Relaxed structures from a DFT study of these cases:
- an O vacancy with added SH near the interface of amorphous HfO2 on amorphous In2O3
- an O vacancy near the interface of amorphous HfO2 on amorphous In2O3

They can include metastable forms and reference structures, such as a clean host or a free molecule. Learned potentials proposed many of the starting structures, and made any amorphous part.

A periodic cell (HHf40In52O157S, charge +3), relaxed in r2SCAN:
251
Lattice="11 0 0 0 11 0 0 0 26.2338" pbc="T T T"
O 10.861 9.473 0.011
Hf 7.726 8.095 0.234
Hf 5.723 5.368 0.335
O 9.539 7.114 0.261
O 5.806 9.388 0.316
O 0.012 4.548 0.453
In 1.866 5.628 0.505
O 3.993 6.295 0.506
O 1.038 0.828 0.577
In 9.814 0.21 0.668
O 7.719 0.881 0.784
O 2.749 3.621 0.989
O 2.731 9.689 1.079
In 4.145 8.207 1.256
In 5.743 0.263 1.441
In 0.778 2.869 1.409
O 3.815 1.228 1.619
O 6.652 7.018 1.616
O 8.666 9.32 1.686
In 10.791 8.28 1.87
O 9.9 1.964 1.95
O 1.61 7.21 1.993
In 7.917 2.832 2.074
O 5.733 4.47 2.109
In 2.127 0.132 2.451
O 6.136 1.922 2.736
In 4.253 3.02 2.667
O 1.108 4.732 2.935
O 8.392 4.681 2.963
O 0.246 10.13 3.056
O 1.4 1.935 3.294
O 4.271 7.499 3.267
O 5.673 10.161 3.347
In 6.68 5.875 3.389
In 7.522 9.165 3.37
In 10.238 5.285 3.609
In 2.42 6.419 3.733
O 10.141 7.412 3.733
In 10.329 1.473 3.962
O 3.622 4.47 4.109
O 8.291 2.032 4.232
O 7.238 7.526 4.52
O 2.753 10.555 4.504
In 6.388 0.926 4.656
In 1.724 3.55 4.658
In 4.257 9.007 4.736
O 4.391 1.941 4.78
O 10.581 3.428 4.897
In 0.853 9.582 5.014
O 7.929 10.411 5
O 2.275 8.023 5.237
O 6.537 4.946 5.33
O 1.485 5.534 5.586
In 9.061 7.521 5.62
O 10.803 0.48 5.693
In 8.367 3.564 5.653
In 4.887 3.715 5.716
O 9.295 5.488 5.668
In 3.288 0.765 6.219
O 6.639 2.398 6.343
O 5.181 10.65 6.309
O 2.098 2.578 6.494
O 4.679 7.78 6.466
O 10.403 8.918 6.464
In 9.042 10.571 6.679
In 10.921 4.888 6.918
In 6.152 6.301 6.94
In 2.725 6.7 6.971
O 7.598 7.937 7.202
O 4.341 4.996 7.261
In 0.47 1.628 7.502
O 9.717 3.143 7.473
O 1.912 10.849 7.591
In 5.729 9.18 7.808
In 6.108 1.298 8.015
O 10.351 6.496 8.123
O 4.089 1.686 8.177
O 1.71 4.957 8.183
O 10.185 0.199 8.313
O 7.432 10.687 8.272
O 7.489 5.255 8.422
O 1.826 7.713 8.549
In 0.511 9.323 8.472
In 3.128 3.539 8.594
In 8.595 7.17 8.905
O 5.636 7.321 8.998
O 1.512 2.2 9.349
In 8.649 3.593 9.308
O 4.589 9.979 9.439
O 6.787 2.527 9.493
In 2.892 0.362 9.595
O 9.617 8.948 9.617
In 0.825 6.066 9.676
In 8.866 0.02 9.912
In 6.111 5.472 9.988
O 4.379 4.26 10.209
O 10.302 4.537 10.171
O 1.286 10.161 10.302
O 9.386 1.959 10.645
In 4.809 8.243 10.739
O 7.968 7.003 10.883
In 0.361 2.897 11.013
O 3.008 7.253 11.147
H 5.991 10.34 11.112
In 5.433 2.604 11.201
O 3.603 1.551 11.269
O 0.181 7.14 11.326
O 7.256 4.298 11.457
O 1.638 4.694 11.534
O 6.269 9.566 11.631
In 9.413 8.279 11.703
In 1.605 8.671 11.684
O 5.477 6.428 11.777
O 8.927 10.358 11.912
In 3.584 5.409 12.026
O 6.767 1.36 12.187
In 8.318 2.769 12.437
O 0.829 1.565 12.73
In 7.377 6.031 12.744
In 10.997 5.563 12.762
S 3.468 9.967 12.768
O 10.175 3.701 12.919
O 4.521 3.626 13.035
In 2.881 2.267 13.13
O 0.047 9.003 13.182
In 7.219 10.609 13.218
In 10.373 10.96 13.329
O 9.244 6.875 13.366
O 4.32 8.702 13.375
O 9.132 1.551 13.986
O 1.605 3.795 14.212
O 3.799 5.921 14.201
O 7.144 3.601 14.28
O 8.722 9.486 14.529
Hf 0.051 2.609 14.596
O 6.328 6.235 14.572
O 0.62 6.345 14.619
O 3.543 1.169 14.784
Hf 5.287 4.297 14.89
In 2.2 10.498 14.924
Hf 10.374 8.023 15.024
O 6.783 0.396 15.11
O 0.392 0.517 15.127
Hf 4.615 7.748 15.068
Hf 2.238 5.401 15.499
O 1.23 8.738 15.537
Hf 7.883 2.229 15.65
O 9.634 3.574 15.676
O 6.346 8.478 15.764
O 3.536 3.855 15.965
O 3.844 9.641 16.004
Hf 4.879 0.621 16.243
O 9.157 6.446 16.183
O 5.849 2.582 16.314
O 3.26 7.057 16.418
Hf 8.031 10.03 16.442
Hf 7.215 6.812 16.538
O 9.07 0.795 16.571
O 0.859 2.421 16.591
O 5.713 5.35 16.731
O 9.956 9.193 16.767
Hf 9.38 4.684 17.32
Hf 0.02 0.798 17.417
O 1.599 4.99 17.353
Hf 2.159 8.498 17.367
O 8.011 3.2 17.517
O 6.23 10.685 17.469
O 3.627 1.124 17.683
Hf 2.522 3.087 17.693
O 1.438 10.398 17.746
O 7.803 8.335 17.771
Hf 6.221 3.969 18.057
O 0.597 7.446 18.082
O 7.662 5.593 18.268
O 4.366 3.432 18.555
O 10.556 4.421 18.834
Hf 9.881 8.592 18.804
O 8.491 10.341 18.78
O 1.444 1.632 18.957
O 10.02 1.571 19.041
O 3.083 9.033 19.131
Hf 6.559 9.645 19.132
O 5.804 7.808 19.305
Hf 2.884 0.117 19.4
Hf 1.17 5.795 19.383
O 3.095 6.274 19.531
O 2.1 3.863 19.637
O 9.003 7.219 19.911
O 4.924 10.617 19.946
O 6.101 4.447 20.099
Hf 0.199 2.9 20.17
O 10.506 9.883 20.206
Hf 7.112 6.388 20.259
Hf 8.918 0.562 20.435
Hf 4.077 3.615 20.543
Hf 3.992 7.676 20.46
O 7.18 1.759 20.587
O 0.461 7.383 20.606
O 3.655 1.648 20.768
O 7.2 10.2 21.044
O 0.27 4.868 21.195
O 1.897 10.727 21.216
O 8.423 5.093 21.261
O 9.554 2.443 21.367
O 5.437 6.685 21.473
Hf 5.616 0.724 21.559
Hf 0.824 9.058 21.71
Hf 7.437 3.453 21.839
Hf 9.884 6.486 21.848
O 1.07 2.427 22.006
O 3.18 4.679 21.972
O 7.778 7.534 22.019
O 2.757 8.061 21.997
O 5.355 2.803 22.151
O 9.328 0.078 22.377
O 9.997 8.482 22.619
O 4.234 10.887 22.743
Hf 2.453 1.03 22.838
Hf 8.045 9.521 22.898
Hf 1.308 4.402 23.03
O 6.426 4.782 23.144
O 0.684 6.44 23.162
Hf 10.207 1.751 23.319
Hf 6.412 6.803 23.379
O 6.764 0.307 23.502
O 8.185 2.752 23.53
Hf 4.423 4.367 23.619
O 6.146 8.829 23.635
O 2.983 2.79 23.812
O 1.144 9.02 23.799
O 0.803 0.574 23.868
O 9.276 6.229 23.902
O 4.504 6.419 23.906
O 10.75 3.618 24.03
Hf 2.594 7.288 23.966
O 2.49 5.19 24.516
Hf 5.013 10.273 24.549
Hf 10.471 7.839 24.678
O 8.583 8.973 24.796
O 3.14 0.409 24.869
O 3.506 8.869 24.94
O 9.329 1.093 25.05
Hf 7.411 1.761 25.125
In 9.425 4.737 25.376
O 6.896 6.541 25.371
O 5.032 3.808 25.478
Hf 1.737 10.1 25.527
O 5.496 1.052 25.622
O 1.274 7.324 25.584
In 3.572 2.2 25.876
O 7.805 3.619 26.205

A periodic cell (HHf40In52O157S, charge +3), relaxed in r2SCAN:
251
Lattice="11 0 0 0 11 0 0 0 26.2338" pbc="T T T"
O 10.86 9.471 0.011
Hf 7.725 8.092 0.233
Hf 5.742 5.353 0.332
O 9.541 7.11 0.258
O 5.805 9.381 0.321
O 0.015 4.544 0.454
In 1.874 5.617 0.495
O 4.006 6.276 0.498
O 1.035 0.826 0.58
In 9.81 0.207 0.671
O 7.716 0.882 0.787
O 2.751 3.613 0.989
O 2.728 9.69 1.078
In 4.127 8.194 1.235
In 5.743 0.255 1.447
In 0.778 2.865 1.412
O 3.818 1.223 1.623
O 6.666 6.999 1.606
O 8.669 9.319 1.682
In 10.804 8.272 1.864
O 9.899 1.96 1.958
O 1.629 7.203 1.981
In 7.915 2.831 2.078
O 5.746 4.455 2.109
In 2.129 0.131 2.452
O 6.141 1.91 2.744
In 4.261 3.014 2.668
O 1.115 4.724 2.933
O 8.402 4.681 2.953
O 0.26 10.116 3.056
O 4.281 7.489 3.249
O 1.401 1.931 3.298
In 6.691 5.873 3.383
In 7.532 9.175 3.371
O 5.677 10.159 3.362
In 10.245 5.275 3.608
In 2.428 6.409 3.724
O 10.16 7.402 3.725
In 10.329 1.482 3.972
O 3.629 4.471 4.104
O 8.295 2.047 4.245
O 7.255 7.527 4.51
O 2.771 10.555 4.509
In 6.396 0.933 4.668
In 1.736 3.546 4.658
In 4.261 8.996 4.714
O 4.394 1.949 4.784
O 10.595 3.431 4.908
In 0.87 9.584 5.014
O 7.949 10.422 4.993
O 2.289 8.017 5.224
O 6.541 4.954 5.322
O 1.496 5.532 5.581
In 9.081 7.522 5.607
O 10.821 0.484 5.694
In 8.367 3.571 5.672
In 4.893 3.725 5.717
O 9.301 5.488 5.665
In 3.304 0.767 6.225
O 5.216 10.695 6.336
O 6.637 2.416 6.351
O 2.115 2.585 6.502
O 4.699 7.805 6.457
O 10.418 8.92 6.457
In 9.061 10.573 6.676
In 10.932 4.885 6.914
In 6.164 6.314 6.925
In 2.733 6.702 6.963
O 7.618 7.944 7.185
O 4.346 5.018 7.254
In 0.486 1.633 7.508
O 9.724 3.143 7.478
O 1.932 10.851 7.592
In 5.767 9.192 7.792
In 6.114 1.295 8.017
O 10.37 6.502 8.108
O 4.094 1.686 8.202
O 1.716 4.963 8.182
O 10.208 0.199 8.311
O 7.461 10.697 8.259
O 7.487 5.25 8.398
O 1.838 7.72 8.535
In 0.518 9.324 8.47
In 3.128 3.542 8.587
In 8.611 7.162 8.883
O 5.671 7.336 8.991
In 8.65 3.601 9.311
O 1.522 2.204 9.359
O 4.646 9.986 9.448
O 6.787 2.534 9.49
In 2.909 0.361 9.6
O 9.613 8.954 9.608
In 0.834 6.079 9.674
In 8.88 0.039 9.902
In 6.109 5.462 9.97
O 4.375 4.246 10.205
O 10.311 4.545 10.164
O 1.302 10.164 10.291
O 9.387 1.97 10.645
In 4.829 8.285 10.702
O 8.008 6.946 10.846
In 0.36 2.906 11.017
O 3.019 7.277 11.115
In 5.416 2.582 11.19
O 3.603 1.494 11.313
O 0.179 7.157 11.317
O 7.246 4.301 11.454
O 1.64 4.71 11.541
O 5.462 6.424 11.748
In 9.388 8.282 11.694
In 1.614 8.684 11.678
O 8.896 10.359 11.893
In 3.581 5.432 12.023
O 6.768 1.366 12.171
O 6.392 9.017 12.194
In 8.309 2.786 12.437
O 0.813 1.573 12.731
In 7.369 6.056 12.72
In 10.982 5.581 12.752
S 3.539 9.94 12.774
O 10.168 3.714 12.92
H 5.904 8.532 12.876
O 4.507 3.626 13.027
In 2.864 2.275 13.139
O 0.066 9.018 13.168
In 7.21 10.652 13.207
In 10.349 10.955 13.334
O 9.239 6.896 13.361
O 4.107 8.538 13.444
O 9.12 1.557 13.982
O 1.592 3.789 14.218
O 3.798 5.894 14.238
O 7.128 3.594 14.279
O 8.77 9.513 14.544
Hf 0.036 2.606 14.596
O 6.331 6.236 14.554
O 0.622 6.357 14.608
O 3.536 1.163 14.785
Hf 5.271 4.3 14.88
In 2.203 10.496 14.909
Hf 10.375 8.04 15.024
O 6.784 0.409 15.115
O 0.391 0.516 15.122
Hf 4.578 7.716 15.156
Hf 2.213 5.385 15.504
O 1.231 8.75 15.535
Hf 7.871 2.239 15.654
O 9.624 3.579 15.677
O 6.339 8.484 15.749
O 3.523 3.845 15.973
O 3.831 9.632 16.026
Hf 4.876 0.627 16.249
O 9.172 6.456 16.18
O 5.837 2.59 16.32
Hf 8.037 10.041 16.44
Hf 7.228 6.82 16.515
O 3.214 7.032 16.47
O 9.066 0.807 16.574
O 0.845 2.417 16.593
O 5.694 5.383 16.716
O 9.966 9.211 16.785
Hf 9.378 4.689 17.321
Hf 0.009 0.796 17.419
O 1.565 4.975 17.355
Hf 2.133 8.508 17.381
O 7.996 3.215 17.517
O 6.225 10.688 17.466
O 3.62 1.125 17.686
Hf 2.51 3.081 17.695
O 7.799 8.341 17.758
O 1.429 10.403 17.765
Hf 6.202 3.991 18.043
O 0.581 7.443 18.087
O 7.653 5.608 18.251
O 4.355 3.442 18.554
O 10.537 4.42 18.847
Hf 9.873 8.597 18.809
O 8.483 10.343 18.782
O 1.436 1.632 18.961
O 10.012 1.57 19.045
O 3.074 9.033 19.138
Hf 6.551 9.648 19.129
O 5.798 7.812 19.303
Hf 2.877 0.119 19.404
Hf 1.16 5.79 19.386
O 3.085 6.268 19.536
O 2.09 3.862 19.64
O 8.994 7.218 19.909
O 4.919 10.623 19.943
O 6.098 4.451 20.088
Hf 0.191 2.899 20.173
O 10.498 9.884 20.213
Hf 7.107 6.389 20.253
Hf 8.911 0.562 20.439
Hf 4.071 3.619 20.542
Hf 3.985 7.672 20.459
O 7.175 1.758 20.592
O 0.454 7.382 20.609
O 3.649 1.65 20.77
O 7.192 10.199 21.045
O 0.263 4.868 21.2
O 1.89 10.728 21.22
O 8.416 5.094 21.258
O 9.547 2.444 21.372
O 5.434 6.683 21.468
Hf 5.61 0.726 21.558
Hf 0.819 9.057 21.711
Hf 7.433 3.454 21.839
Hf 9.878 6.486 21.849
O 1.063 2.426 22.011
O 3.173 4.678 21.973
O 7.774 7.535 22.018
O 2.753 8.062 21.996
O 5.35 2.807 22.147
O 9.321 0.079 22.382
O 9.994 8.482 22.62
O 4.23 10.886 22.744
Hf 2.448 1.03 22.84
Hf 8.041 9.521 22.9
Hf 1.303 4.401 23.031
O 6.422 4.782 23.144
O 0.683 6.441 23.162
Hf 10.202 1.752 23.322
Hf 6.405 6.803 23.375
O 6.758 0.307 23.507
O 8.179 2.752 23.532
Hf 4.419 4.366 23.618
O 6.142 8.828 23.637
O 2.98 2.788 23.813
O 1.142 9.021 23.799
O 0.798 0.575 23.874
O 9.276 6.227 23.901
O 4.497 6.419 23.898
O 10.745 3.62 24.034
Hf 2.591 7.288 23.964
O 2.487 5.188 24.517
Hf 5.011 10.273 24.549
Hf 10.47 7.837 24.677
O 8.582 8.972 24.796
O 3.138 0.407 24.869
O 3.505 8.865 24.946
O 9.324 1.097 25.055
Hf 7.406 1.762 25.127
In 9.424 4.742 25.383
O 6.896 6.541 25.363
O 5.037 3.798 25.472
Hf 1.732 10.102 25.526
O 5.494 1.046 25.628
O 1.273 7.322 25.583
In 3.574 2.196 25.877
O 7.797 3.627 26.207

A periodic cell (HHf40In52O157S, charge +4, net moment 1 μB), relaxed in r2SCAN:
251
Lattice="11 0 0 0 11 0 0 0 26.2338" pbc="T T T"
O 10.857 9.442 0.023
Hf 7.724 8.091 0.213
Hf 5.636 5.385 0.318
O 9.522 7.115 0.295
O 5.834 9.43 0.282
O 10.99 4.515 0.472
In 1.863 5.567 0.466
In 9.786 0.173 0.641
O 1.054 0.754 0.57
O 3.923 6.322 0.568
O 7.717 0.868 0.766
O 2.725 3.585 0.977
O 2.684 9.529 1.173
In 0.76 2.769 1.274
In 4.32 8.228 1.301
In 5.761 0.287 1.423
O 3.812 1.194 1.606
O 6.52 7.137 1.637
O 8.639 9.327 1.691
O 9.894 1.934 1.905
In 10.676 8.334 1.9
In 7.926 2.851 2.044
O 5.697 4.502 2.092
O 1.477 7.134 2.05
In 2.133 0.116 2.451
O 6.136 1.952 2.71
In 4.238 3.009 2.652
O 8.375 4.745 2.865
O 1.149 5.009 2.894
O 0.228 10.16 3.069
O 1.415 2.013 3.215
O 4.251 7.543 3.321
O 5.654 10.169 3.311
In 6.66 5.893 3.371
In 7.489 9.162 3.378
In 10.199 5.332 3.574
O 10.092 7.449 3.743
In 2.491 6.47 3.833
In 10.336 1.497 3.919
O 3.612 4.47 4.097
O 8.299 2.086 4.201
O 7.226 7.522 4.529
O 2.724 10.594 4.498
In 6.389 0.952 4.629
In 1.722 3.587 4.634
O 10.604 3.492 4.744
O 4.396 1.949 4.76
In 4.25 9.063 4.785
In 0.839 9.633 5.043
O 7.911 10.446 4.977
O 6.538 4.944 5.313
O 2.261 8.071 5.284
O 1.514 5.546 5.607
In 9.048 7.532 5.645
O 10.779 0.533 5.674
In 8.361 3.583 5.653
In 4.887 3.715 5.713
O 9.308 5.495 5.654
In 3.279 0.791 6.216
O 6.644 2.385 6.332
O 5.138 10.607 6.263
O 2.076 2.595 6.461
O 4.668 7.762 6.479
O 10.377 8.957 6.461
In 9.021 10.612 6.665
In 10.934 4.932 6.932
In 6.152 6.297 6.944
In 2.74 6.723 7.021
O 7.586 7.944 7.207
O 4.355 4.983 7.265
O 9.733 3.17 7.414
In 0.471 1.64 7.501
O 1.891 10.86 7.57
In 5.718 9.183 7.814
In 6.107 1.322 8.03
O 4.085 1.695 8.145
O 10.355 6.543 8.114
O 1.729 4.985 8.192
O 10.164 0.225 8.302
O 7.413 10.701 8.259
O 7.497 5.265 8.415
In 0.489 9.337 8.475
In 3.136 3.554 8.61
O 1.819 7.74 8.574
In 8.591 7.184 8.913
O 5.635 7.325 9.005
O 1.52 2.212 9.338
In 8.657 3.596 9.286
O 4.579 9.987 9.434
O 6.785 2.562 9.487
In 2.887 0.369 9.594
O 9.605 8.965 9.619
In 0.831 6.081 9.691
In 8.859 0.028 9.915
In 6.122 5.479 9.996
O 10.32 4.531 10.111
O 4.385 4.272 10.214
O 1.276 10.178 10.299
O 9.384 1.972 10.627
In 4.81 8.248 10.748
O 7.973 7.005 10.888
In 0.362 2.908 11.011
O 3.007 7.258 11.147
H 5.987 10.354 11.111
In 5.438 2.621 11.215
O 3.607 1.564 11.257
O 0.173 7.147 11.332
O 7.256 4.304 11.464
O 1.634 4.71 11.526
O 6.274 9.575 11.619
In 9.411 8.287 11.713
In 1.603 8.682 11.677
O 5.48 6.435 11.783
O 8.931 10.366 11.914
In 3.585 5.418 12.033
O 6.778 1.36 12.168
In 8.323 2.774 12.433
O 0.832 1.571 12.726
In 0.008 5.573 12.78
In 7.38 6.034 12.752
S 3.47 9.97 12.766
O 10.183 3.708 12.899
O 4.519 3.629 13.036
In 2.883 2.264 13.129
O 0.053 9.008 13.185
In 7.22 10.613 13.215
In 10.377 10.963 13.332
O 9.248 6.878 13.373
O 4.328 8.708 13.372
O 9.139 1.559 13.982
O 1.606 3.804 14.208
O 3.801 5.924 14.206
O 7.144 3.595 14.278
O 8.725 9.488 14.527
Hf 0.056 2.615 14.594
O 6.33 6.231 14.578
O 0.624 6.348 14.635
O 3.546 1.168 14.783
Hf 5.291 4.295 14.893
In 2.204 10.493 14.925
Hf 10.376 8.025 15.027
O 6.787 0.396 15.107
O 0.4 0.521 15.127
Hf 4.618 7.753 15.07
Hf 2.246 5.402 15.507
O 1.231 8.738 15.546
Hf 7.89 2.228 15.649
O 9.638 3.58 15.671
O 6.354 8.474 15.767
O 3.537 3.85 15.966
O 3.85 9.639 16.003
Hf 4.884 0.62 16.242
O 9.162 6.443 16.192
O 5.856 2.579 16.318
O 3.268 7.057 16.426
Hf 8.031 10.027 16.44
Hf 7.218 6.803 16.538
O 9.075 0.789 16.568
O 0.859 2.425 16.592
O 5.72 5.341 16.735
O 9.954 9.187 16.769
Hf 9.39 4.68 17.323
Hf 0.026 0.793 17.41
O 1.611 4.991 17.366
Hf 2.16 8.492 17.374
O 8.023 3.196 17.517
O 6.233 10.678 17.467
O 3.631 1.119 17.683
Hf 2.528 3.08 17.692
O 7.799 8.326 17.781
O 1.446 10.393 17.752
Hf 6.229 3.959 18.059
O 0.602 7.444 18.108
O 7.667 5.585 18.274
O 4.369 3.43 18.556
O 10.564 4.412 18.843
Hf 9.873 8.584 18.8
O 8.491 10.332 18.78
O 1.448 1.623 18.956
O 10.025 1.554 19.039
O 3.084 9.011 19.146
Hf 6.558 9.634 19.128
O 5.809 7.795 19.331
Hf 2.886 0.104 19.394
Hf 1.179 5.784 19.394
O 2.102 3.849 19.646
O 3.111 6.243 19.566
O 9.025 7.194 19.917
O 4.923 10.61 19.938
O 6.11 4.436 20.105
Hf 0.203 2.886 20.166
O 10.505 9.855 20.216
Hf 7.122 6.376 20.259
Hf 8.92 0.546 20.429
Hf 4.073 3.612 20.539
Hf 4 7.658 20.479
O 7.182 1.743 20.586
O 0.488 7.358 20.647
O 3.663 1.64 20.762
O 7.196 10.182 21.044
O 0.273 4.853 21.213
O 1.905 10.706 21.218
O 8.426 5.082 21.276
O 9.559 2.428 21.362
Hf 5.609 0.716 21.543
O 5.448 6.659 21.502
Hf 0.829 9.043 21.724
Hf 7.444 3.436 21.832
Hf 9.892 6.473 21.854
O 1.074 2.408 22.011
O 3.182 4.664 21.993
O 7.792 7.523 22.021
O 2.773 8.034 22.03
O 5.358 2.794 22.152
O 9.327 0.059 22.372
O 10.008 8.465 22.642
O 4.238 10.877 22.744
Hf 2.447 0.999 22.841
Hf 8.047 9.504 22.891
Hf 1.309 4.38 23.033
O 6.446 4.748 23.173
O 0.668 6.409 23.212
Hf 10.219 1.723 23.302
Hf 6.442 6.768 23.387
O 6.771 0.279 23.502
O 8.203 2.736 23.523
Hf 4.44 4.332 23.612
O 6.158 8.794 23.651
O 2.997 2.752 23.821
O 1.158 8.979 23.825
O 0.8 0.535 23.852
O 9.25 6.215 23.921
O 4.535 6.376 23.965
Hf 2.617 7.26 23.986
O 10.767 3.583 24.052
O 2.49 5.162 24.53
Hf 5.025 10.259 24.535
Hf 10.476 7.808 24.69
O 8.589 8.963 24.803
O 3.132 0.348 24.896
O 9.34 1.067 25.037
O 3.533 8.833 24.963
Hf 7.421 1.734 25.1
In 9.41 4.686 25.352
O 6.893 6.519 25.411
O 5.001 3.806 25.498
O 5.492 1.06 25.597
O 1.291 7.315 25.626
Hf 1.768 10.008 25.563
In 3.581 2.163 25.86
O 7.814 3.574 26.185

A periodic cell (HHf40In52O157S, charge +3), relaxed in HSE06:
251
Lattice="11 0 0 0 11 0 0 0 26.2338" pbc="T T T"
O 10.854 9.47 0.026
O 9.538 7.134 0.296
Hf 7.729 8.077 0.26
O 5.77 9.381 0.348
O 0.02 4.499 0.436
Hf 5.71 5.379 0.351
In 1.855 5.589 0.484
O 3.975 6.285 0.498
O 1.016 0.83 0.592
In 9.806 0.201 0.679
O 7.718 0.859 0.789
O 2.743 3.593 0.99
O 2.694 9.7 1.079
In 4.075 8.204 1.206
In 0.773 2.849 1.428
In 5.741 0.251 1.46
O 3.822 1.225 1.644
O 6.655 6.967 1.603
O 8.64 9.317 1.716
In 10.801 8.259 1.878
O 9.892 1.928 1.992
O 1.595 7.158 1.967
In 7.926 2.818 2.073
O 5.745 4.459 2.121
In 2.115 0.132 2.458
O 6.159 1.903 2.744
In 4.277 3.015 2.671
O 1.094 4.698 2.94
O 8.427 4.668 2.924
O 0.299 10.062 3.064
O 4.213 7.523 3.212
O 1.38 1.917 3.311
In 6.755 5.863 3.375
In 7.526 9.225 3.412
O 5.67 10.181 3.405
In 10.245 5.263 3.619
In 2.401 6.406 3.71
O 10.177 7.371 3.735
In 10.312 1.526 4.014
O 3.611 4.469 4.089
O 8.288 2.095 4.279
O 7.299 7.536 4.479
O 2.779 10.562 4.542
In 6.393 0.976 4.69
In 1.74 3.541 4.654
In 4.224 8.985 4.678
O 4.407 1.988 4.798
O 10.612 3.445 4.944
In 0.871 9.59 5.024
O 7.938 10.473 5.019
O 2.272 8.008 5.22
O 6.524 5.01 5.329
O 1.497 5.528 5.58
In 9.091 7.51 5.606
O 10.803 0.476 5.694
In 8.346 3.593 5.715
In 4.883 3.778 5.708
O 9.291 5.482 5.659
In 3.32 0.792 6.239
O 6.619 2.483 6.365
O 4.707 7.883 6.442
O 10.412 8.918 6.449
O 5.257 10.812 6.427
O 2.097 2.57 6.487
In 9.057 10.557 6.694
In 10.928 4.872 6.895
In 6.142 6.363 6.935
In 2.713 6.706 6.951
O 4.319 5.077 7.228
O 7.619 7.959 7.183
In 0.49 1.625 7.506
O 9.711 3.156 7.49
O 1.94 10.869 7.598
In 5.743 9.232 7.811
In 6.109 1.329 8.004
O 10.319 6.454 8.11
O 4.089 1.738 8.217
O 1.695 4.948 8.182
O 10.215 0.197 8.308
O 7.468 10.729 8.29
O 7.479 5.282 8.423
O 1.792 7.695 8.513
In 0.544 9.347 8.476
In 3.114 3.557 8.619
In 8.595 7.195 8.889
O 5.653 7.351 8.977
In 8.647 3.615 9.317
O 1.505 2.211 9.358
O 4.6 9.989 9.446
O 6.784 2.556 9.488
In 2.916 0.385 9.605
In 0.783 6.063 9.648
O 9.652 8.955 9.601
In 8.898 0.037 9.905
In 6.111 5.486 9.973
O 4.388 4.282 10.199
O 10.296 4.542 10.194
O 1.338 10.153 10.291
O 9.386 1.974 10.641
In 4.826 8.257 10.723
O 7.976 7.057 10.865
In 0.359 2.905 11.016
O 3.038 7.276 11.145
H 5.959 10.362 11.136
In 5.437 2.618 11.191
O 3.619 1.569 11.273
O 0.199 7.141 11.311
O 7.276 4.334 11.458
O 1.644 4.705 11.533
O 5.486 6.444 11.749
In 9.44 8.292 11.682
In 1.616 8.665 11.671
O 6.231 9.599 11.667
O 8.936 10.363 11.894
In 3.588 5.426 12.009
O 6.779 1.393 12.181
In 8.321 2.796 12.439
O 0.832 1.573 12.723
In 0.004 5.566 12.744
In 7.38 6.075 12.714
S 3.437 9.953 12.787
O 10.179 3.713 12.924
O 4.517 3.638 13.015
In 2.891 2.266 13.131
O 0.05 9.014 13.16
In 7.237 10.644 13.201
O 9.252 6.885 13.337
In 10.371 10.96 13.331
O 4.301 8.718 13.389
O 9.135 1.551 13.972
O 1.616 3.785 14.209
O 3.801 5.923 14.189
O 7.14 3.576 14.283
O 6.338 6.223 14.547
O 8.727 9.495 14.512
Hf 0.055 2.609 14.584
O 0.623 6.344 14.597
O 3.549 1.159 14.773
Hf 5.294 4.297 14.871
In 2.198 10.496 14.926
Hf 10.372 8.018 15.003
O 6.787 0.387 15.101
O 0.4 0.52 15.114
Hf 4.609 7.745 15.061
Hf 2.242 5.397 15.487
O 1.215 8.745 15.535
Hf 7.885 2.217 15.648
O 9.632 3.551 15.682
O 6.343 8.46 15.752
O 3.546 3.863 15.958
O 3.829 9.638 16.009
Hf 4.879 0.615 16.241
O 9.151 6.421 16.173
O 5.85 2.57 16.314
O 3.245 7.062 16.398
Hf 8.032 10.017 16.43
Hf 7.216 6.801 16.527
O 9.076 0.778 16.566
O 0.866 2.421 16.581
O 5.72 5.345 16.709
O 9.93 9.147 16.756
Hf 9.372 4.669 17.316
O 1.607 4.987 17.342
Hf 0.022 0.81 17.415
Hf 2.149 8.502 17.361
O 8.001 3.193 17.511
O 6.234 10.674 17.457
O 3.62 1.112 17.674
Hf 2.526 3.09 17.683
O 7.784 8.326 17.767
O 1.413 10.391 17.757
Hf 6.213 3.965 18.043
O 0.594 7.444 18.089
O 7.652 5.584 18.259
O 4.366 3.418 18.557
O 10.56 4.411 18.821
Hf 9.868 8.578 18.805
O 8.49 10.324 18.78
O 1.449 1.636 18.946
O 10.027 1.554 19.045
O 3.087 9.038 19.118
Hf 6.557 9.639 19.125
O 5.802 7.808 19.322
Hf 2.881 0.115 19.401
Hf 1.165 5.79 19.376
O 3.079 6.291 19.529
O 2.103 3.862 19.628
O 8.979 7.217 19.919
O 4.928 10.613 19.948
O 6.098 4.436 20.091
Hf 0.202 2.893 20.167
O 10.492 9.864 20.215
Hf 7.103 6.378 20.268
Hf 8.925 0.54 20.441
Hf 4.079 3.599 20.542
Hf 3.982 7.682 20.459
O 7.187 1.743 20.611
O 0.434 7.372 20.607
O 3.654 1.632 20.774
O 7.201 10.186 21.045
O 0.263 4.851 21.186
O 1.89 10.713 21.217
O 8.415 5.08 21.267
O 9.571 2.408 21.37
O 5.425 6.684 21.47
Hf 5.622 0.707 21.562
Hf 0.809 9.044 21.716
Hf 7.423 3.445 21.85
Hf 9.878 6.474 21.857
O 1.081 2.417 22.001
O 3.18 4.656 21.97
O 7.772 7.505 22.046
O 2.74 8.063 21.993
O 5.355 2.791 22.144
O 9.323 0.053 22.385
O 9.987 8.457 22.634
Hf 2.462 1.027 22.831
O 4.235 10.888 22.755
Hf 8.035 9.502 22.909
Hf 1.309 4.388 23.013
O 6.408 4.779 23.141
O 0.699 6.426 23.131
Hf 10.206 1.725 23.317
Hf 6.373 6.802 23.384
O 6.758 0.288 23.516
O 8.184 2.731 23.532
Hf 4.409 4.356 23.628
O 6.129 8.826 23.635
O 2.992 2.775 23.816
O 1.123 9.003 23.813
O 0.814 0.56 23.864
O 9.317 6.194 23.935
O 4.474 6.411 23.899
O 10.756 3.589 24.013
Hf 2.566 7.279 23.964
O 2.48 5.171 24.504
Hf 5 10.266 24.562
Hf 10.456 7.825 24.697
O 8.564 8.945 24.805
O 3.142 0.413 24.881
O 3.478 8.868 24.953
O 9.334 1.073 25.055
Hf 7.417 1.734 25.131
In 9.444 4.669 25.356
O 6.872 6.544 25.369
O 5.034 3.806 25.485
Hf 1.713 10.122 25.519
O 5.498 1.038 25.64
O 1.25 7.277 25.574
In 3.589 2.195 25.885
O 7.839 3.575 26.204
